Relaxed crystal structures

Zr5Si3H (P63/mcm), relaxed in r2SCAN:
{"group": "P6_3/mcm", "cell": {"a": 7.993, "c": 5.557}, "sites": [["Zr", "4d", "1/3", "2/3", 0], ["Zr", "6g", 0.2558, 0, 0.25], ["Si", "6g", 0.6115, 0, 0.25], ["H", "2b", 0, 0, 0]]}

Zr5Si3H (P63/mcm), relaxed in r2SCAN:
{"group": "P6_3/mcm", "cell": {"a": 7.997, "c": 5.64}, "sites": [["Zr", "4d", "1/3", "2/3", 0], ["Zr", "6g", 0.2546, 0, 0.25], ["Si", "6g", 0.612, 0, 0.25], ["H", "2a", 0, 0, 0.25]]}

Zr8Bi (I4/mmm), relaxed in r2SCAN:
{"group": "I4/mmm", "cell": {"a": 9.897, "c": 4.291}, "sites": [["Zr", "8h", 0.3307, 0.3307, 0], ["Zr", "8i", 0.3351, 0, 0], ["Bi", "2a", 0, 0, 0]]}

Zr8Bi (Cmcm), relaxed in r2SCAN:
{"group": "Cmcm", "cell": {"a": 10.138, "b": 16.22, "c": 5.135}, "sites": [["Bi", "4c", 0, 0.7877, 0.25], ["Zr", "4c", 0, 0.0848, 0.25], ["Zr", "4c", 0, 0.4434, 0.25], ["Zr", "8g", 0.3488, 0.1154, 0.25], ["Zr", "8g", 0.3106, 0.4374, 0.25], ["Zr", "8g", 0.342, 0.7621, 0.25]]}

Zr8Bi (Cmcm), relaxed in r2SCAN:
{"group": "Cmcm", "cell": {"a": 10.048, "b": 15.955, "c": 5.256}, "sites": [["Bi", "4c", 0, 0.1018, 0.25], ["Zr", "4c", 0, 0.7609, 0.25], ["Zr", "4c", 0, 0.4281, 0.25], ["Zr", "8g", 0.343, 0.0995, 0.25], ["Zr", "8g", 0.3328, 0.429, 0.25], ["Zr", "8g", 0.3246, 0.7638, 0.25]]}
